Relaxed structures: amorphous Ti50Te50 oxide

A learned potential made each cell by melting and quenching, and DFT then relaxed it at 0 K.

A cell of the glass, with its volume free (O68Te17Ti17), relaxed in r2SCAN+rVV10:
102
Lattice="11.328 0 0 0 11.328 0 0 0 11.328" pbc="T T T"
O 3.337 0.01 0.04
Te 3.723 6.764 0.025
O 5.362 5.81 0.192
Te 6.722 0.426 0.414
O 6.388 3.273 0.364
O 10.21 3.831 0.456
O 5.797 10.031 0.495
O 10.712 9.625 0.555
Ti 3.756 9.766 0.784
O 8.438 11.096 0.831
Ti 4.804 3.993 0.889
Ti 0.399 8.226 0.945
O 2.067 8.882 0.857
O 11.003 6.242 1.092
O 3.838 2.378 1.249
O 8.089 5.519 1.196
Te 7.179 7.171 1.235
O 3.067 5.141 1.308
O 4.179 7.683 1.681
O 8.762 8.093 1.695
Ti 9.835 5.015 1.83
O 6.302 0.86 2.193
O 3.839 10.092 2.577
O 5.071 4.297 2.675
O 7.838 3.115 2.802
O 0.095 8.205 2.938
Ti 3.031 5.063 3.109
O 10.47 1.196 3.246
Te 2.967 1.598 3.156
O 10.336 3.873 3.258
Ti 3.975 8.456 3.441
O 1.661 6.136 3.499
O 9.592 6.175 3.49
Ti 9.422 8.1 3.462
O 9.493 10.039 3.47
Te 11.182 10.819 3.488
Ti 6.39 2.185 3.555
O 2.505 3.37 3.638
Ti 9.119 2.338 3.851
O 4.577 1.591 4.028
O 4.236 6.237 4.06
Te 6.016 5.469 4.238
O 7.857 8.172 4.418
O 2.42 8.544 4.357
O 5.467 8.767 4.361
O 7.609 1.351 4.552
Ti 0.96 7.455 4.572
O 1.903 0.963 4.771
Te 7.034 9.905 4.815
O 6.051 3.704 4.868
Ti 10.042 4.929 4.863
O 10.474 8.157 5.182
O 9.309 3.155 5.44
O 11.25 10.792 5.408
O 0.213 5.693 5.547
O 8.556 5.486 5.837
O 5.865 5.92 6.119
O 8.447 9.946 6.292
O 5.868 10.356 6.329
Te 1.849 11.232 6.349
O 2.603 5.924 6.608
O 1.242 8.201 6.556
O 3.702 0.679 6.724
O 0.136 3.324 6.714
Te 10.049 9.052 6.814
Te 7.658 4.287 7.023
Ti 1.147 4.832 7.142
O 4.22 8.053 7.084
O 9.218 7.455 7.381
Te 5.318 0.357 7.609
O 0.915 0.95 7.575
Te 10.445 2.124 7.703
Ti 5.564 6.837 7.682
Te 2.532 7.466 7.715
O 9.145 3.72 8.114
O 2.274 3.83 8.26
O 7.318 5.734 8.28
O 0.414 5.87 8.375
O 6.666 8.168 8.465
Te 4.122 3.611 8.605
O 4.472 5.925 8.775
O 4.891 10.373 8.87
O 6.495 3.149 9.017
Ti 8.486 7.3 9.056
O 3.899 1.716 9.18
O 11.046 2.728 9.421
O 9.397 8.823 9.498
O 10.298 0.231 9.922
Ti 6.097 9.285 9.875
O 7.446 10.461 9.903
O 9.566 6.081 9.979
Te 7.669 3.759 10.339
Te 0.042 5.697 10.369
O 8.573 2.101 10.542
O 3.78 3.8 10.475
O 0.657 7.472 10.494
O 4.386 8.447 10.59
Ti 9.38 10.226 10.691
O 7.269 7.705 10.768
Ti 3.059 1.777 10.927
Te 10.583 1.895 11.126
O 1.34 1.995 11.194

A cell of the glass, with its volume free (O68Te17Ti17), relaxed in r2SCAN+rVV10:
102
Lattice="11.1668 0 0 0 11.1668 0 0 0 11.1668" pbc="T T T"
O 6.343 5.726 0.112
Te 11.113 11.024 0.22
Te 6.931 2.044 0.325
Ti 4.971 4.39 0.385
Ti 5.806 9.917 0.401
O 8.733 7.849 0.636
Te 10.468 7.1 0.905
O 2.786 7.904 1.046
O 1.625 4.914 1.09
Ti 7.181 6.883 1.137
O 0.151 8.833 1.245
Te 3.463 0.634 1.304
Te 10.895 3.16 1.383
O 6.119 8.356 1.367
O 7.4 10.993 1.495
O 5.805 2.871 1.688
O 2.079 10.593 1.859
O 4.832 10.702 1.912
O 10.196 11.133 1.911
O 1.054 2.006 2.142
O 4.081 4.675 2.13
Ti 1.771 8.778 2.257
O 9.422 2.677 2.487
Te 8.691 10.083 2.48
O 7.465 6.041 2.651
O 3.667 1.7 2.855
Ti 1.886 5.122 2.927
O 1.222 6.909 2.941
O 9.834 7.597 3.039
Te 4.318 7.213 3.119
O 0.303 4.323 3.153
Ti 4.647 3.408 3.353
O 3.342 8.813 3.451
Ti 1.666 2.092 3.976
O 2.805 3.619 4.044
O 5.898 4.603 4.08
O 8.649 11.12 4.06
O 0.949 9.106 4.21
Ti 9.631 3.144 4.298
O 3.202 6.16 4.321
O 5.635 7.57 4.342
O 2.131 0.413 4.514
O 9.106 4.913 4.452
Te 10.93 7.585 4.54
Te 6.059 0.142 4.556
Te 7.367 5.738 4.642
O 0.091 2.362 4.798
O 5.521 2.166 4.93
O 8.191 2.528 5.1
Ti 2.572 9.961 5.134
O 6.943 9.491 5.152
O 4.518 10.424 5.259
O 9.672 8.834 5.376
Ti 8.701 10.263 5.842
O 3.59 8.221 6.014
Ti 5.411 8.635 6.035
O 1.354 5.156 6.082
O 7 0.462 6.199
Ti 2.657 6.5 6.211
O 7.101 4.639 6.358
O 9.855 0.42 6.463
Te 6.698 2.768 6.479
O 2.007 10.295 6.825
O 2.075 2.696 6.946
O 6.004 7.048 6.863
O 1.376 7.521 7.009
O 4.866 3.45 7.21
O 10.374 3.063 7.449
Ti 0.821 4.048 7.422
O 4.189 0.851 7.543
O 3.649 5.748 7.544
O 5.61 9.567 7.609
O 8.251 9.854 7.773
Te 10.194 1.26 8.116
Te 3.517 2.483 8.187
O 10.758 5.815 8.218
O 10.454 8.822 8.16
Te 5.344 6.12 8.339
Te 3.055 10.433 8.444
Te 6.745 10.792 8.484
O 8.455 1.454 8.705
Ti 0.658 7.643 8.67
Te 9.083 5.363 9.021
O 8.283 7.094 8.987
O 1.468 4.055 9.123
O 4.637 7.653 9.138
O 2.084 0.624 9.246
Ti 9.147 8.784 9.37
O 1.939 8.933 9.421
O 1.793 6.6 9.877
O 7.081 9.626 10.015
O 10.593 7.728 10.236
O 6.153 3.331 10.356
Ti 3.242 7.793 10.413
O 9.664 10.365 10.398
Ti 2.323 4.858 10.579
O 9.516 5.266 10.829
O 3.915 5.86 10.778
O 4.255 9.549 10.752
O 5.74 0.725 10.878
O 3.518 3.461 10.926
O 10.581 1.715 11.147

A cell of the glass, with its volume free (O68Te17Ti17), relaxed in r2SCAN+rVV10:
102
Lattice="11.2551 0 0 0 11.2551 0 0 0 11.2551" pbc="T T T"
O 1.23 10.183 0.038
O 4.659 2.305 0.12
O 7.279 4.412 0.282
O 0.686 6.533 0.569
Ti 8.385 3.094 0.803
Te 5.353 0.801 0.913
O 10.113 1.612 1.006
Te 10.423 8.134 1.037
Te 4.943 8.34 1.113
O 3.715 11.026 1.198
O 3.039 8.323 1.339
O 0.587 3.317 1.409
O 8.207 10.949 1.397
Ti 10.552 4.891 1.534
O 9.607 6.511 1.501
O 5.735 6.69 1.744
Ti 2.14 10.311 1.747
Te 2.878 3.472 1.793
O 3.016 5.364 1.851
O 1.406 0.792 2.093
O 7.388 2.42 2.18
O 0.621 8.478 2.242
Ti 1.965 6.962 2.318
O 9.352 3.961 2.464
O 9.199 8.739 2.481
Te 11.131 1.695 2.663
O 4.397 2.952 2.835
O 0.543 5.626 3.04
O 10.419 11.073 2.963
O 4.936 8.596 3.131
Te 8.668 10.41 3.171
O 6.931 5.034 3.394
O 2.577 10.066 3.514
O 1.941 3.369 3.588
Ti 7.66 3.358 3.74
Te 5.778 6.492 3.715
O 2.463 7.16 3.941
O 7.228 7.662 4.154
O 8.975 1.972 4.382
Ti 4.015 9.506 4.479
O 6.225 2.689 4.638
Te 1.41 4.919 4.628
O 5.222 10.855 4.684
Te 4.341 2.827 4.926
O 3.903 4.622 5.012
O 9.301 9.306 5.073
O 11.168 3.952 5.203
Te 11.061 8.523 5.213
O 0.232 10.428 5.448
O 8.458 4.189 5.534
Ti 9.823 2.751 5.747
O 4.563 8.105 5.682
O 9.687 6.983 5.794
Ti 7.998 7.918 5.81
O 2.679 9.673 6.145
Te 1.634 0.088 6.295
Te 6.36 0.052 6.258
O 11.153 1.505 6.353
O 7.034 9.513 6.435
O 7.071 6.388 6.476
O 5.183 3.007 6.854
Te 3.25 7.747 6.983
O 0.189 8.217 7.055
Te 7.639 4.722 7.186
O 4.686 11.176 7.174
O 9.04 2.34 7.4
O 2.55 2.516 7.441
O 9.363 10.897 7.735
O 4.412 6.44 7.815
Ti 10.097 7.011 7.768
O 9.277 5.325 7.89
O 1.294 5.443 7.947
O 8.686 8.113 7.869
Ti 10.312 1.174 8.018
O 0.953 11.184 8.09
O 6.781 11.251 8.308
O 3.946 8.801 8.435
Te 4.382 2.467 8.48
Ti 1.669 3.768 8.489
Ti 8.079 9.852 8.498
O 0.037 2.869 8.819
Ti 5.02 10.44 8.942
Ti 5.345 7.369 9.124
O 6.315 8.924 9.123
O 3.508 3.991 9.217
O 6.056 3.349 9.285
O 6.494 5.938 9.499
O 10.906 6.973 9.48
O 3.324 11.058 9.511
Ti 1.626 0.069 9.942
O 10.538 0.868 9.991
Te 1.349 6.313 9.964
O 8.697 10.036 10.174
O 1.259 4.455 10.36
O 1.667 1.772 10.624
Te 5.658 4.606 10.617
O 5.696 11.023 10.64
Ti 0.027 2.631 10.713
O 4.52 7.271 10.744
O 7.952 1.746 10.819
Ti 8.99 0.329 11.098
O 9.945 4.027 11.203

A cell of the glass, with its volume free (O68Te17Ti17), relaxed in r2SCAN+rVV10:
102
Lattice="11.3202 0 0 0 11.3202 0 0 0 11.3202" pbc="T T T"
O 4.54 0.564 0.219
Te 4.422 2.567 0.269
Ti 2.026 8.67 0.292
O 1.699 0.43 0.386
Te 10.183 6.327 0.648
O 5.133 5.971 0.7
O 3.089 4.213 0.804
O 3.26 9.735 1.025
Te 6.462 7.534 1.312
O 10.868 1.791 1.422
O 9.85 8.034 1.633
Ti 9.053 9.801 1.627
O 8.453 2.847 1.704
Te 3.558 5.763 1.72
Ti 0.607 0.384 1.939
O 8.952 5.552 1.902
O 1.425 7.956 1.914
O 11.1 10.082 1.919
Ti 3.71 11.269 1.933
O 3.706 1.958 2.036
O 7.315 9.245 2.109
Te 7.039 4.042 2.163
O 5.149 7.933 2.614
O 8.946 11.311 2.734
Ti 9.847 2.233 2.916
O 5.997 2.67 2.918
O 2.141 0.204 3.035
Ti 0.082 8.302 3.049
O 4.907 10.654 3.119
O 4.413 4.879 3.208
O 10.92 6.533 3.37
Ti 4.232 3.048 3.599
O 10.464 3.786 3.633
Ti 9.575 5.345 3.719
O 11.226 1.043 3.755
O 2.318 2.906 3.906
O 7.699 4.65 3.851
Ti 5.936 9.281 3.873
O 7.208 7.732 4.349
O 8.666 1.87 4.416
O 10.318 9.282 4.399
Ti 1.586 1.495 4.607
O 7.171 10.543 4.678
Te 8.92 11.315 4.666
O 1.146 7.999 4.762
Te 1.892 6.189 5.015
O 4.565 2.651 5.295
O 9.036 6.013 5.412
O 4.94 8.919 5.406
O 2.854 0.561 5.64
Te 7.17 6.327 5.567
O 0.753 2.395 6.052
O 3.372 6.759 6.079
Te 10.543 8.387 6.148
Te 4.633 0.772 6.242
O 0.668 5.555 6.201
Te 10.498 3.039 6.779
Te 3.589 8.778 6.802
O 9.091 9.702 6.811
O 7.557 7.507 7.075
O 0.364 9.486 7.133
O 9.976 1.27 7.233
O 5.835 4.384 7.375
Te 7.314 9.552 7.471
O 4.289 10.554 7.47
O 4.419 1.796 7.825
Te 4.179 3.787 8.012
O 8.404 5.307 8.246
O 4.708 8.129 8.216
O 1.623 7.49 8.309
O 11.288 3.522 8.43
O 10.104 7.604 8.459
O 7.675 11.247 8.671
Ti 10.593 0.454 8.834
O 8.036 2.841 8.933
Ti 8.426 6.957 8.924
O 1.067 0.887 8.984
Ti 6.98 4.335 9.042
Ti 0.222 8.673 9.038
O 3.711 5.748 9.159
O 7.582 8.774 9.162
O 6.451 6.274 9.48
O 10.473 10.129 9.455
O 5.159 3.546 9.606
Ti 1.989 6.412 9.658
Ti 4.925 7.101 9.772
Te 2.58 0.262 10.007
O 1.725 9.725 10.023
O 10.067 1.609 10.115
O 1.037 4.981 10.217
Te 0.259 3.224 10.334
O 2.97 2.31 10.372
Te 7.004 10.867 10.429
O 0.542 7.623 10.623
Ti 8.461 2.716 10.697
O 8.85 6.806 10.774
O 7.345 4.139 10.895
O 9.994 4.057 10.944
O 3.121 7.365 10.913
O 7.296 1.271 11.09
O 5.688 8.363 11.135
O 8.633 10.306 11.296
